Relaxed structures from a DFT study of interstitial C at the coincidence interface of RuAl(110) with Ta-terminated WC-type TaN(0001)

They can include metastable forms and reference structures, such as a clean host or a free molecule. Learned potentials proposed many of the starting structures, and made any amorphous part.

A periodic cell (Al72CN60Ru72Ta80), relaxed in r2SCAN with the first 64 atoms held:
285
Lattice="5.9655 8.4365 0 -11.931 8.4365 0 0.6049 -0.4314 24.0188" pbc="T T T"
Ru -0.198 3.877 0.05
Ru 2.674 3.873 0.046
Ru -9.371 7.977 0.029
Ru 2.785 8.096 0.05
Ru 5.657 8.091 0.046
Ru -6.388 12.195 0.029
Ru -3.021 3.96 0.136
Ru -6.536 7.944 0.085
Ru -0.039 8.178 0.136
Ru -3.553 12.163 0.085
Al -7.869 5.762 0.229
Al -4.887 9.981 0.229
Al 1.196 1.733 0.281
Al -4.742 5.963 0.293
Al 4.179 5.951 0.281
Al -1.648 6.105 0.28
Al -1.759 10.181 0.293
Al 1.334 10.323 0.28
Al -1.744 1.773 0.514
Al 1.239 5.992 0.514
Al -7.832 10.123 0.498
Al -4.849 14.341 0.498
N -7.121 5.087 20.329
N -4.138 9.305 20.329
N 0.288 2.91 20.411
N 2.993 4.179 20.408
N -2.124 4.574 20.388
N 0.577 5.854 20.417
N -4.454 6.329 20.361
N -9.497 6.762 20.38
N 3.271 7.128 20.411
N -1.829 7.568 20.38
N -6.803 8.029 20.374
N 5.976 8.397 20.408
N 0.858 8.792 20.388
N -9.223 9.69 20.395
N 3.56 10.072 20.417
N -1.472 10.547 20.361
N -6.514 10.981 20.38
N 1.154 11.786 20.38
N -3.82 12.247 20.374
N -6.24 13.908 20.395
Ta -5.48 4.962 21.841
Ta -7.744 6.663 21.811
Ta -5.074 7.925 21.828
Ta -2.498 9.18 21.841
Ta -4.761 10.881 21.811
Ta -2.091 12.143 21.828
Ta -0.699 1.495 21.908
Ta 2.005 2.802 21.868
Ta -3.192 3.158 21.86
Ta -0.463 4.375 21.855
Ta 2.284 5.713 21.908
Ta -2.798 6.119 21.855
Ta 4.987 7.02 21.868
Ta -0.21 7.376 21.86
Ta -10.173 8.265 21.854
Ta 2.52 8.593 21.855
Ta -7.499 9.578 21.879
Ta 0.185 10.337 21.855
Ta -7.19 12.484 21.854
Ta -4.517 13.796 21.879
Ru -2.602 7.623 24.012
Ru 0.381 11.841 24.012
Al -4.726 3.886 2.283
Ru -6.271 5.938 2.278
Ru -3.23 5.977 2.315
Al -10.744 8.021 2.332
Al -4.763 8.028 2.265
Al -1.745 8.104 2.284
Ru -6.255 10.122 2.33
Ru -3.288 10.156 2.277
Ru -0.247 10.195 2.312
Al -7.762 12.239 2.331
Al -1.78 12.246 2.264
Ru -3.271 14.341 2.332
Ru -0.233 1.742 2.406
Al -1.704 3.866 2.383
Al 1.224 3.882 2.354
Ru -0.277 5.993 2.383
Ru 2.75 5.96 2.407
Al -7.805 8.035 2.359
Al 1.28 8.084 2.381
Al 4.207 8.1 2.354
Ru -9.298 10.167 2.39
Ru 2.707 10.211 2.381
Al -4.822 12.253 2.359
Ru -6.316 14.385 2.389
Ru -3.241 3.861 4.443
Al -7.726 5.941 4.439
Al -4.744 5.952 4.423
Ru -6.231 8.046 4.403
Ru -9.24 8.054 4.433
Ru -3.249 8.06 4.403
Ru -0.258 8.078 4.439
Al -4.75 10.159 4.433
Al -1.759 10.17 4.415
Ru -6.259 12.272 4.431
Ru -3.247 12.266 4.403
Ru -0.264 12.281 4.402
Al 1.214 1.746 4.535
Al -1.752 1.752 4.507
Ru 2.715 3.849 4.458
Ru -0.264 3.866 4.475
Al -1.756 5.971 4.494
Al 1.231 5.969 4.508
Al 4.197 5.964 4.536
Ru 2.72 8.083 4.473
Ru 5.698 8.068 4.458
Al -7.731 10.158 4.457
Al 1.232 10.189 4.486
Al -4.75 14.376 4.457
Al -4.728 3.841 6.531
Ru -6.233 5.944 6.54
Al -4.739 8.05 6.517
Al -7.715 8.059 6.49
Al -1.742 8.057 6.527
Ru -3.251 10.155 6.519
Al -4.738 12.276 6.478
Al -1.751 12.272 6.513
Ru -0.266 1.756 6.615
Al -1.752 3.859 6.594
Al 1.233 3.859 6.567
Ru -3.246 5.95 6.573
Ru -0.253 5.965 6.617
Ru 2.717 5.972 6.617
Al -10.692 8.08 6.552
Al 1.232 8.075 6.591
Al 4.212 8.077 6.566
Ru -9.186 10.187 6.578
Ru -6.226 10.165 6.552
Ru -0.254 10.169 6.555
Ru 2.73 10.184 6.616
Al -7.704 12.296 6.555
Ru -6.205 14.402 6.581
Ru -3.242 14.389 6.551
Al -4.783 5.924 8.622
Ru -3.216 8.018 8.646
Ru -9.145 8.072 8.629
Ru -6.26 8.063 8.631
Al -4.722 10.133 8.628
Al -1.78 10.169 8.558
Ru -0.239 12.25 8.645
Ru -6.149 12.277 8.639
Ru -3.289 12.299 8.599
Al 1.307 1.76 8.662
Ru -3.256 3.826 8.722
Ru -0.222 3.869 8.723
Ru 2.743 3.88 8.67
Al -7.717 5.937 8.656
Al -1.754 5.912 8.736
Al 4.287 5.974 8.662
Ru -0.274 8.047 8.715
Ru 2.753 8.091 8.723
Ru 5.714 8.105 8.666
Al 1.222 10.14 8.731
Al -7.681 10.206 8.682
Al -4.71 14.439 8.681
Al -1.725 1.774 8.757
Al 1.258 5.99 8.757
Al -4.756 7.914 10.486
Al -10.649 8.12 10.523
Al -7.653 12.331 10.529
Al -1.776 12.343 10.492
Al -1.729 3.838 10.734
Al -7.695 8.069 10.737
Al 1.232 8.072 10.734
Al -4.841 3.644 10.764
Al 1.383 3.995 10.764
Al -1.826 7.859 10.759
Al 4.355 8.218 10.765
Ru -3.197 10.244 10.755
Al -4.697 12.322 10.752
Ru 0.006 1.861 10.921
Ru -3.484 5.798 10.918
Ru 2.971 6.079 10.916
Ru -0.523 10.082 10.867
Ru -6.333 5.885 10.994
Ru -0.187 5.932 11.037
Ru -9.075 10.209 10.992
Ru -6.167 10.197 10.986
Ru 2.786 10.153 11.039
Ru -6.132 14.436 10.995
Ru -3.258 14.454 10.977
C -4.396 9.247 11.91
Ta -2.185 12.1 13.145
Ta -0.81 1.472 13.207
Ta 1.918 2.7 13.214
Ta -3.095 3.257 13.207
Ta -0.415 4.427 13.202
Ta -5.387 4.921 13.212
Ta 2.167 5.697 13.205
Ta -2.708 6.206 13.215
Ta -7.819 6.583 13.182
Ta 4.894 6.914 13.212
Ta -0.141 7.489 13.204
Ta -5.182 7.837 13.19
Ta -10.259 8.264 13.154
Ta 2.559 8.643 13.201
Ta -2.483 9.172 13.208
Ta -7.573 9.563 13.209
Ta 0.258 10.438 13.187
Ta -4.851 10.83 13.246
Ta -7.282 12.476 13.158
Ta -4.57 13.795 13.185
N -7.134 5.065 14.639
N -1.475 10.543 14.637
N -3.58 15.159 14.645
N 0.252 2.884 14.68
N -4.753 3.374 14.702
N 2.95 4.176 14.654
N -2.082 4.622 14.688
N 0.541 5.874 14.677
N -4.437 6.321 14.664
N 3.23 7.103 14.679
N -1.774 7.608 14.7
N -6.865 8.012 14.666
N 5.935 8.391 14.652
N 0.895 8.845 14.681
N -4.165 9.282 14.695
N -9.266 9.672 14.656
N 3.527 10.085 14.679
N -6.566 10.947 14.666
N -3.862 12.241 14.663
N -6.285 13.892 14.651
Ta -0.717 1.503 16.098
Ta 1.969 2.778 16.091
Ta -3.084 3.21 16.098
Ta -0.412 4.461 16.099
Ta -5.459 4.915 16.083
Ta 2.264 5.723 16.097
Ta -2.777 6.176 16.093
Ta -7.851 6.604 16.07
Ta 4.951 6.996 16.089
Ta -0.103 7.434 16.097
Ta -5.162 7.872 16.08
Ta -10.255 8.267 16.067
Ta 2.57 8.679 16.097
Ta -2.478 9.138 16.088
Ta -7.561 9.547 16.084
Ta 0.203 10.393 16.084
Ta -4.868 10.826 16.091
Ta -2.175 12.091 16.055
Ta -7.273 12.489 16.071
Ta -4.577 13.766 16.077
N 0.285 2.911 17.541
N 2.975 4.188 17.535
N -2.093 4.61 17.536
N -7.151 5.056 17.504
N 0.587 5.867 17.541
N -4.466 6.32 17.52
N 3.268 7.13 17.541
N -1.789 7.576 17.53
N -6.851 8.015 17.516
N 5.96 8.405 17.534
N 0.889 8.829 17.534
N -4.166 9.276 17.515
N -9.247 9.678 17.527
N 3.571 10.084 17.541
N -1.484 10.542 17.513
N -6.565 10.957 17.523
N 1.193 11.791 17.527
N -3.865 12.237 17.513
N -6.264 13.897 17.525
N -3.579 15.175 17.515
Ta -7.837 6.614 18.942
Ta -5.15 7.878 18.948
Ta -4.853 10.834 18.947
Ta -2.166 12.097 18.943
Ta -0.706 1.506 18.996
Ta 1.986 2.782 18.978
Ta -3.094 3.193 18.976
Ta -0.41 4.459 18.982
Ta -5.456 4.916 18.953
Ta 2.276 5.725 18.996
Ta -2.784 6.16 18.966
Ta 4.969 7.001 18.977
Ta -0.111 7.412 18.976
Ta -10.234 8.283 18.966
Ta 2.572 8.678 18.981
Ta -2.472 9.135 18.955
Ta -7.54 9.562 18.974
Ta 0.198 10.379 18.963
Ta -7.252 12.503 18.968
Ta -4.557 13.78 18.971

A periodic cell (Al72CN60Ru72Ta80), relaxed in r2SCAN with the first 64 atoms held:
285
Lattice="5.9655 8.4365 0 -11.931 8.4365 0 0.6049 -0.4314 24.0188" pbc="T T T"
Ru -0.198 3.877 0.05
Ru 2.674 3.873 0.046
Ru -9.371 7.977 0.029
Ru 2.785 8.096 0.05
Ru 5.657 8.091 0.046
Ru -6.388 12.195 0.029
Ru -3.021 3.96 0.136
Ru -6.536 7.944 0.085
Ru -0.039 8.178 0.136
Ru -3.553 12.163 0.085
Al -7.869 5.762 0.229
Al -4.887 9.981 0.229
Al 1.196 1.733 0.281
Al -4.742 5.963 0.293
Al 4.179 5.951 0.281
Al -1.648 6.105 0.28
Al -1.759 10.181 0.293
Al 1.334 10.323 0.28
Al -1.744 1.773 0.514
Al 1.239 5.992 0.514
Al -7.832 10.123 0.498
Al -4.849 14.341 0.498
N -7.121 5.087 20.329
N -4.138 9.305 20.329
N 0.288 2.91 20.411
N 2.993 4.179 20.408
N -2.124 4.574 20.388
N 0.577 5.854 20.417
N -4.454 6.329 20.361
N -9.497 6.762 20.38
N 3.271 7.128 20.411
N -1.829 7.568 20.38
N -6.803 8.029 20.374
N 5.976 8.397 20.408
N 0.858 8.792 20.388
N -9.223 9.69 20.395
N 3.56 10.072 20.417
N -1.472 10.547 20.361
N -6.514 10.981 20.38
N 1.154 11.786 20.38
N -3.82 12.247 20.374
N -6.24 13.908 20.395
Ta -5.48 4.962 21.841
Ta -7.744 6.663 21.811
Ta -5.074 7.925 21.828
Ta -2.498 9.18 21.841
Ta -4.761 10.881 21.811
Ta -2.091 12.143 21.828
Ta -0.699 1.495 21.908
Ta 2.005 2.802 21.868
Ta -3.192 3.158 21.86
Ta -0.463 4.375 21.855
Ta 2.284 5.713 21.908
Ta -2.798 6.119 21.855
Ta 4.987 7.02 21.868
Ta -0.21 7.376 21.86
Ta -10.173 8.265 21.854
Ta 2.52 8.593 21.855
Ta -7.499 9.578 21.879
Ta 0.185 10.337 21.855
Ta -7.19 12.484 21.854
Ta -4.517 13.796 21.879
Ru -2.602 7.623 24.012
Ru 0.381 11.841 24.012
Al -4.739 3.882 2.285
Ru -6.28 5.935 2.28
Ru -3.241 5.974 2.318
Al -10.752 8.018 2.332
Al -4.773 8.024 2.267
Al -1.755 8.101 2.286
Ru -6.261 10.118 2.333
Ru -3.297 10.152 2.28
Ru -0.257 10.192 2.317
Al -7.769 12.237 2.328
Al -1.787 12.242 2.263
Ru -3.278 14.336 2.333
Ru -0.242 1.739 2.407
Al -1.717 3.863 2.387
Al 1.21 3.88 2.351
Ru -0.287 5.99 2.383
Ru 2.74 5.959 2.408
Al -7.815 8.032 2.36
Al 1.265 8.082 2.387
Al 4.195 8.099 2.355
Ru -9.307 10.165 2.389
Ru 2.696 10.209 2.383
Al -4.831 12.25 2.357
Ru -6.323 14.383 2.389
Ru 2.696 3.844 4.449
Ru -3.269 3.852 4.444
Al -7.744 5.935 4.443
Al -4.764 5.946 4.428
Ru -9.257 8.046 4.433
Ru -6.248 8.04 4.408
Ru -3.268 8.055 4.409
Ru -0.284 8.071 4.448
Al -4.762 10.152 4.444
Al -1.779 10.162 4.428
Ru -6.274 12.265 4.428
Ru -3.26 12.257 4.4
Ru -0.284 12.273 4.409
Al -1.772 1.746 4.507
Al 1.194 1.74 4.532
Ru -0.285 3.86 4.475
Al -1.782 5.962 4.497
Al 1.209 5.965 4.506
Al 4.179 5.961 4.532
Ru 2.697 8.08 4.477
Ru 5.68 8.062 4.457
Al -7.747 10.152 4.456
Al 1.202 10.18 4.5
Al -4.763 14.37 4.459
Al -4.762 3.826 6.545
Ru -6.261 5.929 6.549
Al -7.742 8.049 6.488
Al -4.765 8.043 6.523
Al -1.779 8.044 6.546
Ru -3.274 10.146 6.547
Al -7.741 12.292 6.534
Al -4.744 12.268 6.463
Al -1.782 12.261 6.522
Ru -0.295 1.753 6.613
Al -1.794 3.852 6.588
Al 1.214 3.855 6.555
Ru -3.283 5.94 6.583
Ru -0.286 5.958 6.616
Ru 2.689 5.975 6.608
Al -10.715 8.072 6.553
Al 1.193 8.071 6.599
Al 4.191 8.073 6.564
Ru -9.211 10.174 6.571
Ru -6.25 10.159 6.559
Ru -0.299 10.157 6.587
Ru 2.7 10.176 6.622
Ru -6.229 14.397 6.578
Ru -3.264 14.38 6.561
Ru 2.711 3.882 8.638
Al -4.833 5.919 8.644
Ru -6.309 8.047 8.623
Ru -9.172 8.074 8.637
Al -1.85 10.138 8.645
Ru -6.164 12.278 8.584
Ru -3.325 12.267 8.619
Al 1.27 1.76 8.651
Ru -3.3 3.83 8.738
Ru -0.274 3.865 8.695
Al -7.756 5.909 8.671
Al -1.796 5.917 8.742
Al 1.209 5.989 8.745
Al 4.257 5.974 8.654
Ru -3.275 8.004 8.663
Ru -0.318 8.048 8.743
Ru 2.724 8.077 8.719
Ru 5.686 8.1 8.667
Al -4.764 10.114 8.668
Al 1.193 10.131 8.745
Al -7.716 10.205 8.679
Ru -0.291 12.224 8.664
Al -4.726 14.437 8.679
Al -1.767 1.768 8.761
Al -4.833 8.006 10.513
Al -10.669 8.12 10.523
Al -1.847 12.229 10.511
Al -7.571 12.324 10.469
Al -1.766 3.846 10.738
Al 1.233 3.979 10.714
Al -7.748 8.082 10.744
Al 1.223 8.061 10.736
Al -4.737 12.281 10.739
Al -4.891 3.651 10.785
Al -1.916 7.872 10.784
Al 4.302 8.195 10.759
Ru -0.051 1.833 10.906
Ru -3.55 5.83 10.927
Ru 2.908 6.037 10.852
Ru -0.562 10.048 10.929
Ru -9.152 10.257 10.925
Ru -6.382 5.87 10.985
Ru -0.251 5.943 11.047
Ru -3.39 10.085 10.98
Ru -6.246 10.182 10.981
Ru 2.747 10.16 11.045
Ru -6.14 14.449 10.99
Ru -3.275 14.413 10.972
C 2.955 4.019 11.889
Ta -5.113 7.889 13.15
Ta -10.249 8.265 13.14
Ta -2.127 12.113 13.149
Ta -0.82 1.468 13.207
Ta 1.906 2.724 13.245
Ta -3.1 3.258 13.21
Ta -0.438 4.429 13.223
Ta -5.359 4.973 13.222
Ta 2.178 5.632 13.235
Ta -2.691 6.227 13.21
Ta -7.784 6.589 13.178
Ta 4.902 6.914 13.209
Ta -0.11 7.478 13.206
Ta 2.566 8.626 13.203
Ta -2.374 9.19 13.222
Ta -7.546 9.556 13.178
Ta 0.296 10.44 13.208
Ta -4.792 10.804 13.177
Ta -7.251 12.46 13.155
Ta -4.542 13.786 13.174
N -7.109 5.081 14.647
N -6.835 8.016 14.636
N 5.939 8.385 14.643
N -4.126 9.298 14.648
N -6.551 10.941 14.647
N -3.848 12.233 14.637
N -3.568 15.159 14.635
N 0.249 2.88 14.695
N -4.738 3.389 14.711
N 2.953 4.166 14.688
N -2.078 4.63 14.7
N 0.556 5.869 14.688
N -4.417 6.339 14.656
N 3.238 7.092 14.678
N -1.754 7.608 14.71
N 0.911 8.843 14.69
N -9.259 9.668 14.654
N 3.531 10.085 14.686
N -1.432 10.558 14.655
N -6.274 13.889 14.658
Ta -0.712 1.499 16.1
Ta 1.975 2.771 16.104
Ta -3.075 3.214 16.104
Ta -0.404 4.46 16.106
Ta -5.446 4.926 16.087
Ta 2.273 5.719 16.11
Ta -2.764 6.183 16.096
Ta -7.838 6.61 16.063
Ta 4.96 6.991 16.086
Ta -0.09 7.433 16.103
Ta -5.145 7.883 16.055
Ta -10.245 8.265 16.059
Ta 2.58 8.676 16.1
Ta -2.462 9.144 16.087
Ta -7.55 9.547 16.068
Ta 0.22 10.4 16.094
Ta -4.854 10.828 16.064
Ta -2.161 12.1 16.055
Ta -7.258 12.484 16.075
Ta -4.566 13.764 16.068
N 0.289 2.908 17.547
N 2.984 4.185 17.541
N -2.087 4.612 17.541
N -7.143 5.062 17.503
N 0.593 5.867 17.548
N -4.459 6.33 17.516
N 3.276 7.128 17.545
N -1.781 7.579 17.532
N -6.84 8.018 17.505
N 5.966 8.402 17.532
N 0.897 8.83 17.538
N -4.16 9.28 17.503
N -9.238 9.674 17.526
N 3.576 10.084 17.544
N -1.475 10.547 17.515
N -6.552 10.955 17.515
N 1.201 11.797 17.532
N -3.856 12.236 17.506
N -6.253 13.895 17.524
N -3.57 15.175 17.509
Ta -7.832 6.616 18.939
Ta -5.146 7.881 18.942
Ta -4.849 10.834 18.94
Ta -2.163 12.099 18.942
Ta -0.703 1.504 18.997
Ta 1.99 2.78 18.98
Ta -3.09 3.194 18.978
Ta -0.407 4.459 18.985
Ta -5.452 4.919 18.954
Ta 2.281 5.724 19
Ta -2.781 6.162 18.967
Ta 4.974 7 18.976
Ta -0.107 7.413 18.978
Ta -10.229 8.282 18.963
Ta 2.576 8.677 18.983
Ta -2.469 9.137 18.954
Ta -7.535 9.561 18.968
Ta 0.202 10.38 18.966
Ta -7.246 12.501 18.967
Ta -4.552 13.78 18.967

A periodic cell (Al72CN60Ru72Ta80), relaxed in r2SCAN with the first 64 atoms held:
285
Lattice="5.9655 8.4365 0 -11.931 8.4365 0 0.6049 -0.4314 24.0188" pbc="T T T"
Ru -0.198 3.877 0.05
Ru 2.674 3.873 0.046
Ru -9.371 7.977 0.029
Ru 2.785 8.096 0.05
Ru 5.657 8.091 0.046
Ru -6.388 12.195 0.029
Ru -3.021 3.96 0.136
Ru -6.536 7.944 0.085
Ru -0.039 8.178 0.136
Ru -3.553 12.163 0.085
Al -7.869 5.762 0.229
Al -4.887 9.981 0.229
Al 1.196 1.733 0.281
Al -4.742 5.963 0.293
Al 4.179 5.951 0.281
Al -1.648 6.105 0.28
Al -1.759 10.181 0.293
Al 1.334 10.323 0.28
Al -1.744 1.773 0.514
Al 1.239 5.992 0.514
Al -7.832 10.123 0.498
Al -4.849 14.341 0.498
N -7.121 5.087 20.329
N -4.138 9.305 20.329
N 0.288 2.91 20.411
N 2.993 4.179 20.408
N -2.124 4.574 20.388
N 0.577 5.854 20.417
N -4.454 6.329 20.361
N -9.497 6.762 20.38
N 3.271 7.128 20.411
N -1.829 7.568 20.38
N -6.803 8.029 20.374
N 5.976 8.397 20.408
N 0.858 8.792 20.388
N -9.223 9.69 20.395
N 3.56 10.072 20.417
N -1.472 10.547 20.361
N -6.514 10.981 20.38
N 1.154 11.786 20.38
N -3.82 12.247 20.374
N -6.24 13.908 20.395
Ta -5.48 4.962 21.841
Ta -7.744 6.663 21.811
Ta -5.074 7.925 21.828
Ta -2.498 9.18 21.841
Ta -4.761 10.881 21.811
Ta -2.091 12.143 21.828
Ta -0.699 1.495 21.908
Ta 2.005 2.802 21.868
Ta -3.192 3.158 21.86
Ta -0.463 4.375 21.855
Ta 2.284 5.713 21.908
Ta -2.798 6.119 21.855
Ta 4.987 7.02 21.868
Ta -0.21 7.376 21.86
Ta -10.173 8.265 21.854
Ta 2.52 8.593 21.855
Ta -7.499 9.578 21.879
Ta 0.185 10.337 21.855
Ta -7.19 12.484 21.854
Ta -4.517 13.796 21.879
Ru -2.602 7.623 24.012
Ru 0.381 11.841 24.012
Al -4.732 3.877 2.283
Ru -6.276 5.928 2.278
Ru -3.234 5.968 2.314
Al -10.744 8.011 2.333
Al -4.768 8.019 2.265
Al -1.749 8.095 2.285
Al 4.204 8.091 2.35
Ru -6.256 10.111 2.333
Ru -3.292 10.146 2.281
Ru -0.253 10.186 2.314
Al -7.762 12.229 2.332
Al -1.787 12.237 2.263
Ru -3.273 14.329 2.333
Ru -0.234 1.73 2.404
Al -1.706 3.856 2.382
Al 1.223 3.872 2.35
Ru 2.75 5.95 2.403
Ru -0.279 5.982 2.379
Al -7.807 8.025 2.36
Al 1.275 8.074 2.384
Ru -9.299 10.155 2.389
Ru 2.702 10.201 2.382
Al -4.824 12.243 2.36
Ru -6.317 14.373 2.39
Ru -3.251 3.836 4.439
Al -7.733 5.922 4.442
Al -4.755 5.931 4.417
Ru -9.243 8.032 4.436
Ru -6.235 8.027 4.408
Ru -3.257 8.043 4.407
Ru -0.268 8.058 4.44
Al -4.752 10.14 4.446
Al -1.768 10.149 4.427
Ru -3.253 12.244 4.408
Ru -6.262 12.25 4.434
Ru -0.276 12.26 4.4
Al -1.752 1.733 4.499
Al 1.212 1.724 4.53
Ru -0.264 3.846 4.467
Ru 2.713 3.827 4.455
Al -1.764 5.949 4.484
Al 4.191 5.943 4.534
Al 1.235 5.951 4.492
Ru 5.692 8.046 4.455
Ru 2.717 8.066 4.472
Al -7.733 10.136 4.46
Al 1.212 10.166 4.49
Al -4.751 14.354 4.457
Al -4.753 3.809 6.52
Ru -6.239 5.915 6.541
Al -7.715 8.029 6.495
Al -4.748 8.03 6.528
Al -1.756 8.027 6.533
Al -10.698 8.051 6.549
Ru -3.258 10.133 6.548
Al -4.744 12.247 6.488
Al -1.759 12.245 6.521
Ru -0.271 1.725 6.605
Al -1.755 3.831 6.576
Al 1.23 3.827 6.558
Ru -3.262 5.921 6.552
Ru -0.245 5.939 6.588
Ru 2.708 5.948 6.614
Al 4.208 8.048 6.566
Al 1.222 8.053 6.588
Ru -6.235 10.138 6.566
Ru -0.278 10.141 6.578
Ru -9.19 10.156 6.578
Ru 2.721 10.152 6.6
Al -7.714 12.271 6.553
Ru -6.21 14.375 6.577
Ru -3.251 14.358 6.556
Al 1.295 1.725 8.65
Al -7.73 5.896 8.649
Al -4.785 5.908 8.606
Al -1.719 5.894 8.636
Ru -9.149 8.041 8.625
Al -1.823 10.127 8.639
Ru -6.172 12.257 8.634
Ru -3.296 12.253 8.619
Al -1.731 1.725 8.739
Ru -3.279 3.761 8.678
Ru -0.227 3.828 8.7
Ru 2.726 3.856 8.665
Al 4.276 5.946 8.657
Ru -6.266 8.024 8.653
Ru -3.236 7.99 8.655
Ru -0.285 8.036 8.718
Ru 2.738 8.055 8.72
Ru 5.712 8.065 8.664
Al -4.748 10.113 8.667
Al 1.206 10.097 8.733
Al -7.694 10.18 8.692
Ru -0.254 12.214 8.666
Al -4.711 14.399 8.684
Al 1.235 5.963 8.755
Al -4.748 8.04 10.533
Al -10.643 8.062 10.519
Al -1.82 12.213 10.514
Al -7.678 12.3 10.527
Al -1.685 3.699 10.721
Ru -3.265 5.674 10.688
Al 1.218 8.02 10.738
Al -7.704 8.06 10.746
Al -4.715 12.283 10.733
Al -4.862 3.596 10.779
Al 1.339 3.972 10.751
Al -1.854 7.87 10.765
Al 4.336 8.179 10.752
Ru -0.002 1.789 10.902
Ru -6.289 5.839 10.935
Ru 2.962 6.041 10.911
Ru -0.538 10.038 10.918
Ru -0.276 5.893 11.045
Ru -3.365 10.093 10.983
Ru 2.754 10.116 11.033
Ru -9.129 10.191 10.991
Ru -6.237 10.201 10.997
Ru -6.129 14.402 10.992
Ru -3.216 14.417 10.976
C -4.551 6.527 11.909
Ta -0.813 1.475 13.2
Ta 1.913 2.699 13.21
Ta -3.104 3.27 13.205
Ta -0.428 4.424 13.194
Ta 2.167 5.691 13.204
Ta -2.791 6.263 13.203
Ta -7.826 6.592 13.212
Ta 4.901 6.911 13.21
Ta -0.136 7.487 13.207
Ta -5.191 7.98 13.218
Ta -10.263 8.255 13.151
Ta 2.566 8.641 13.2
Ta -2.39 9.206 13.221
Ta -7.572 9.58 13.185
Ta 0.292 10.431 13.208
Ta -4.809 10.847 13.182
Ta -2.137 12.119 13.155
Ta -7.272 12.48 13.155
Ta -4.562 13.776 13.183
Ta -5.383 4.989 13.252
N 2.951 4.177 14.65
N 5.935 8.393 14.649
N -6.564 10.951 14.643
N -3.861 12.24 14.649
N -3.575 15.161 14.645
N 0.248 2.888 14.674
N -4.742 3.39 14.712
N -2.09 4.653 14.668
N -7.121 5.082 14.665
N 0.538 5.874 14.674
N -4.447 6.361 14.701
N 3.235 7.102 14.678
N -1.768 7.609 14.696
N -6.873 8.019 14.676
N 0.9 8.842 14.687
N -4.142 9.313 14.667
N -9.27 9.677 14.654
N 3.527 10.091 14.677
N -1.44 10.562 14.656
N -6.28 13.892 14.651
Ta -0.718 1.507 16.094
Ta 1.967 2.782 16.088
Ta -3.081 3.222 16.097
Ta -0.413 4.468 16.093
Ta -5.453 4.93 16.102
Ta 2.266 5.724 16.095
Ta -2.772 6.188 16.096
Ta -7.848 6.613 16.08
Ta 4.954 6.998 16.087
Ta -0.098 7.435 16.097
Ta -5.159 7.892 16.089
Ta -10.255 8.272 16.067
Ta 2.574 8.682 16.097
Ta -2.47 9.147 16.087
Ta -7.563 9.555 16.079
Ta 0.214 10.403 16.094
Ta -4.863 10.836 16.071
Ta -2.168 12.102 16.061
Ta -7.271 12.491 16.065
Ta -4.573 13.77 16.076
N 0.285 2.914 17.539
N 2.977 4.19 17.533
N -2.091 4.617 17.535
N -7.149 5.063 17.514
N 0.589 5.87 17.54
N -4.462 6.332 17.526
N 3.27 7.131 17.54
N -1.785 7.582 17.531
N -6.85 8.024 17.519
N 5.96 8.408 17.532
N 0.893 8.832 17.536
N -4.163 9.288 17.512
N -9.248 9.682 17.524
N 3.573 10.089 17.539
N -1.48 10.549 17.516
N -6.56 10.963 17.515
N 1.198 11.797 17.533
N -3.862 12.24 17.51
N -6.261 13.899 17.523
N -3.579 15.179 17.517
Ta -7.836 6.618 18.946
Ta -4.852 10.838 18.943
Ta -2.165 12.1 18.945
Ta -0.706 1.508 18.995
Ta 1.986 2.784 18.976
Ta -3.091 3.195 18.976
Ta -0.409 4.461 18.98
Ta -5.454 4.92 18.959
Ta 2.277 5.726 18.995
Ta -2.782 6.164 18.968
Ta 4.97 7.002 18.976
Ta -0.109 7.414 18.976
Ta -5.148 7.884 18.951
Ta -10.234 8.286 18.966
Ta 2.574 8.679 18.981
Ta -2.471 9.139 18.955
Ta -7.539 9.566 18.972
Ta 0.201 10.381 18.966
Ta -7.25 12.504 18.965
Ta -4.556 13.782 18.97
